Relaxed structures from a DFT study of an ordered monolayer of the aminosilane C22H49NSi (O-H* + R-SiMe2(NMe2) → O-SiMe2R* + HNMe2, R = octadecyl) on β-Si3N4(0001) with 6.0 OH and 6.0 NH per nm²; 2 molecules per nm², 1 per cell

They can include metastable forms, forms that only their symmetry keeps from distorting, and reference structures, such as a clean host or a free molecule. Many lattices were held, and may come from another functional. Learned potentials proposed many of the starting structures, and made any amorphous part.

A slab (20 C, 54 H, 20 N, 3 O and 16 Si atoms), relaxed in rev-vdW-DF2 with the first 20 atoms held:
113
Lattice="6.5791 3.7984 0 -6.5791 3.7984 0 0 0 54" pbc="T T F"
H 1.971 1.461 1
H 4.328 4.775 1
H 0.28 5.159 1
H -0.657 2.727 1.36
H -3.89 3.005 1.359
H -2.033 5.664 1.36
Si 1.52 2.207 2.197
N -0.203 2.392 2.197
N -4.406 2.779 2.197
N 2.193 3.798 2.197
Si 3.908 4.011 2.197
Si 1.152 5.177 2.197
N -1.97 6.225 2.197
N 1.97 1.372 3.649
Si -1.152 2.42 3.649
Si -3.908 3.586 3.649
N -2.193 3.798 3.649
N 4.406 4.818 3.649
N 0.203 5.205 3.649
Si -1.52 5.389 3.649
Si 1.51 2.205 5.119
N -0.221 2.396 5.115
N -4.398 2.792 5.11
N 2.195 3.799 5.135
Si 3.917 4.003 5.112
Si 1.154 5.186 5.108
N -1.971 6.205 5.107
N 1.943 1.38 6.591
Si -1.161 2.407 6.591
Si -3.928 3.593 6.59
N 4.428 4.784 6.577
N 0.209 5.204 6.561
Si -1.513 5.385 6.577
N -2.201 3.795 6.685
N -0.186 2.417 8.036
N -4.429 2.715 7.969
Si 1.14 5.149 8.036
N -2.021 6.23 8.007
Si 1.528 2.195 8.076
Si 3.884 4.029 8.055
N 2.184 3.79 8.188
H -2.525 5.589 8.635
H -0.467 3.196 8.654
H -3.843 2.883 8.79
H -1.282 1.456 9.192
H -0.623 5.736 9.202
O 0.12 5.092 9.337
O 2.064 1.366 9.371
O 4.397 4.874 9.374
H -2.758 3.066 10.798
H -1.959 4.661 10.938
Si -4.458 4.889 11.028
H 0.81 6.557 11.048
H -0.266 0.369 11.236
C -2.808 4.051 11.293
H 1.359 3.415 11.479
H 3.857 3.689 11.463
C -5.86 3.753 11.511
C 2.005 2.691 12.016
C 3.345 3.351 12.381
H -2.65 3.882 12.368
H -5.855 3.622 12.608
H -1.625 1.804 12.693
H 1.455 2.441 12.947
H 4.015 2.608 12.855
H 2.483 5.271 12.885
C 3.189 4.541 13.33
C -2.07 1.447 13.641
H -0.797 3.908 13.597
H 5.232 4.518 14.057
H -3.121 3.214 14.323
H 2.716 4.198 14.272
H 0.028 6.155 14.418
C -2.222 2.628 14.602
C -1.011 3.562 14.626
H -0.113 2.999 14.944
H 0.945 0.805 15.294
H -2.151 5.286 15.27
C -1.203 4.776 15.535
C -0.056 5.782 15.458
H -2.423 2.254 15.625
H 0.902 5.27 15.671
H 1.887 3.015 16.231
H 5.382 3.657 16.224
C -5.681 4.196 16.325
C -0.224 6.96 16.415
H -4.707 3.698 16.497
H -1.324 4.436 16.582
H -0.245 2.04 17.149
H 2.761 5.223 17.163
C 0.731 1.545 17.32
C 1.846 2.588 17.253
H 2.824 2.092 17.409
H -0.279 6.578 17.453
H -2.903 3.615 18.082
H 0.688 4.193 18.125
C 2.768 4.786 18.18
H 0.682 1.13 18.347
C 1.678 3.718 18.268
H 3.761 4.311 18.301
H -1.965 5.839 18.996
C -2.885 3.182 19.101
H 1.616 6.375 19.092
H -1.887 2.713 19.213
C 2.613 5.906 19.209
H 1.665 3.291 19.291
H -4.028 4.775 20.009
C -1.946 5.377 19.997
C -3.032 4.309 20.126
H -0.942 4.943 20.14
H 2.627 5.47 20.228
H -2.074 6.181 20.738
H -3.014 3.878 21.144

A slab (20 C, 54 H, 20 N, 3 O and 16 Si atoms), relaxed in rev-vdW-DF2 with the first 20 atoms held:
113
Lattice="6.5791 3.7984 0 -6.5791 3.7984 0 0 0 54" pbc="T T F"
H 1.971 1.461 1
H 4.328 4.775 1
H 0.28 5.159 1
H -0.657 2.727 1.36
H -3.89 3.005 1.359
H -2.033 5.664 1.36
Si 1.52 2.207 2.197
N -0.203 2.392 2.197
N -4.406 2.779 2.197
N 2.193 3.798 2.197
Si 3.908 4.011 2.197
Si 1.152 5.177 2.197
N -1.97 6.225 2.197
N 1.97 1.372 3.649
Si -1.152 2.42 3.649
Si -3.908 3.586 3.649
N -2.193 3.798 3.649
N 4.406 4.818 3.649
N 0.203 5.205 3.649
Si -1.52 5.389 3.649
Si 1.511 2.205 5.108
N -0.219 2.391 5.11
N -4.388 2.787 5.107
N 2.191 3.8 5.135
Si 3.914 4.004 5.119
Si 1.153 5.189 5.112
N -1.965 6.208 5.115
N 1.968 1.377 6.561
Si -1.148 2.399 6.591
Si -3.908 3.593 6.578
N 4.411 4.792 6.592
N 0.221 5.241 6.577
Si -1.505 5.388 6.591
N -2.187 3.793 6.686
Si 1.549 2.21 8.037
N -0.138 2.401 7.97
N -4.387 2.731 8.007
N -2.001 6.229 8.037
Si 3.912 4.026 8.077
Si 1.146 5.147 8.056
N 2.204 3.794 8.188
H -3.58 2.615 8.636
H -2.534 5.596 8.655
H -0.577 2.822 8.792
H -4.655 4.19 9.206
H -0.622 5.756 9.194
O 2.109 1.357 9.34
O 4.356 4.908 9.373
O 0.157 5.166 9.373
H -1.27 3.653 10.835
H 0.477 1.183 11.046
Si -2.02 1.274 11.034
H -3.05 3.566 10.988
H -0.215 7.147 11.236
C -2.101 3.12 11.329
C -0.34 0.611 11.512
H 2.903 3.262 11.453
H 1.428 5.288 11.5
C 3.222 4.167 12.009
H -2.021 3.322 12.408
C 1.993 5.002 12.406
H -0.222 0.679 12.609
H -0.755 5.281 12.775
H 0.76 3.297 12.92
H 3.718 3.791 12.928
H 2.315 5.949 12.882
C 1.054 4.268 13.367
H -2.977 4.918 13.695
C -0.207 5.062 13.711
H 0.074 6.047 14.132
H 1.606 4.018 14.296
H -1.199 3.263 14.403
H -5.324 4.514 14.538
C -1.142 4.335 14.683
C -2.559 4.911 14.721
H -2.521 5.972 15.034
H -3.472 3.062 15.378
H 5.438 4.168 15.424
C -3.504 4.139 15.642
C -4.952 4.628 15.576
H -0.707 4.349 15.701
H 1.594 1.915 15.79
H 3.052 3.873 16.364
H 0.756 6.601 16.352
C -0.762 0.546 16.451
C -5.883 3.893 16.54
H -0.82 1.64 16.611
H -3.14 4.207 16.686
H 0.702 3.512 17.312
H -1.607 6.338 17.298
C 3.444 4.07 17.382
C 4.908 3.634 17.455
H 3.378 5.166 17.522
H -5.521 4.041 17.577
H 2.651 2.272 18.288
H -1.642 3.19 18.252
C 1.081 3.761 18.322
C 2.557 3.369 18.412
H 0.983 4.859 18.423
H 5.29 3.814 18.48
H -4.025 2.874 19.182
H 0.313 1.976 19.275
C -1.274 3.447 19.265
C 0.205 3.075 19.371
H 2.933 3.593 19.43
H -1.385 4.546 19.357
H -2.047 1.664 20.209
C -3.635 3.14 20.179
C -2.159 2.761 20.306
H -3.779 4.225 20.311
H 0.577 3.331 20.382
H -4.256 2.625 20.928
H -1.794 3.016 21.318

A slab (20 C, 54 H, 20 N, 3 O and 16 Si atoms), relaxed in rev-vdW-DF2 with the first 20 atoms held:
113
Lattice="6.5791 3.7984 0 -6.5791 3.7984 0 0 0 54" pbc="T T F"
H 1.971 1.461 1
H 4.328 4.775 1
H 0.28 5.159 1
H -0.657 2.727 1.36
H -3.89 3.005 1.359
H -2.033 5.664 1.36
Si 1.52 2.207 2.197
N -0.203 2.392 2.197
N -4.406 2.779 2.197
N 2.193 3.798 2.197
Si 3.908 4.011 2.197
Si 1.152 5.177 2.197
N -1.97 6.225 2.197
N 1.97 1.372 3.649
Si -1.152 2.42 3.649
Si -3.908 3.586 3.649
N -2.193 3.798 3.649
N 4.406 4.818 3.649
N 0.203 5.205 3.649
Si -1.52 5.389 3.649
Si 1.512 2.205 5.11
N -0.219 2.392 5.109
N -4.392 2.788 5.106
N 2.192 3.801 5.136
Si 3.915 4.004 5.12
Si 1.153 5.189 5.112
N -1.964 6.208 5.115
N 1.966 1.381 6.566
Si -1.151 2.401 6.587
Si -3.912 3.596 6.575
N 4.415 4.788 6.594
N 0.222 5.238 6.578
Si -1.505 5.383 6.589
N -2.192 3.791 6.676
Si 1.54 2.212 8.044
N -0.142 2.42 7.962
N -4.386 2.727 8.002
N -2.005 6.218 8.034
Si 3.921 4.019 8.08
Si 1.147 5.141 8.056
N 2.211 3.792 8.197
H -3.579 2.63 8.632
H -2.529 5.583 8.657
H -0.606 2.742 8.813
H -4.719 4.179 9.198
H -0.611 5.771 9.196
O 2.043 1.343 9.358
O 4.42 4.876 9.38
O 0.166 5.18 9.379
H -3.288 3.584 10.874
H -1.507 3.608 10.974
Si 4.23 5.049 11.047
H 1.758 4.704 11.156
C -2.416 3.101 11.344
H 2.623 3.151 11.257
H 0.049 0.682 11.433
C 2.65 4.208 11.571
H -0.963 5.996 11.556
C -0.891 0.53 12
H -2.481 3.305 12.426
C -1.03 6.659 12.437
H 2.582 4.237 12.67
H -0.794 1.166 12.904
H 4.547 2.686 12.874
H 0.091 4.158 12.866
H 1.034 6.464 13.072
C 0.024 6.226 13.461
H 1.487 2.452 13.777
C -0.044 4.736 13.8
H -1.057 4.484 14.17
H -0.096 6.83 14.383
H -3.588 4.387 14.615
H 1.964 4.799 14.613
C 1.246 2.771 14.81
C 1.005 4.282 14.82
H 0.311 2.243 15.078
H -2.1 2.47 15.505
H 3.288 2.907 15.513
C 2.371 2.326 15.745
C -3.89 4.631 15.653
H -4.809 4.044 15.844
H 0.708 4.608 15.836
H -0.657 0.547 16.451
C -2.447 2.704 16.532
H -1.883 4.793 16.451
C -2.796 4.189 16.625
H -3.363 2.101 16.685
H 2.107 2.582 16.79
H -0.465 2.877 17.385
H 0.818 6.287 17.395
C -1.027 0.788 17.468
C -1.381 2.274 17.54
H 4.634 3.982 17.604
H -3.117 4.419 17.66
H 2.247 4.404 18.319
H 0.924 0.993 18.38
C 0.413 6.488 18.405
C 0.02 0.365 18.5
H -0.492 5.857 18.501
H -1.732 2.515 18.563
H 3.704 2.483 19.226
C 1.848 4.59 19.335
H -4.236 2.899 19.361
H 0.949 3.95 19.429
H -0.365 0.578 19.517
C 1.442 6.06 19.452
C 3.288 2.684 20.227
H 3.786 4.793 20.268
H 2.417 2.022 20.362
C 2.89 4.154 20.367
H 1.035 6.249 20.464
H 4.05 2.395 20.968
H 2.494 4.337 21.383
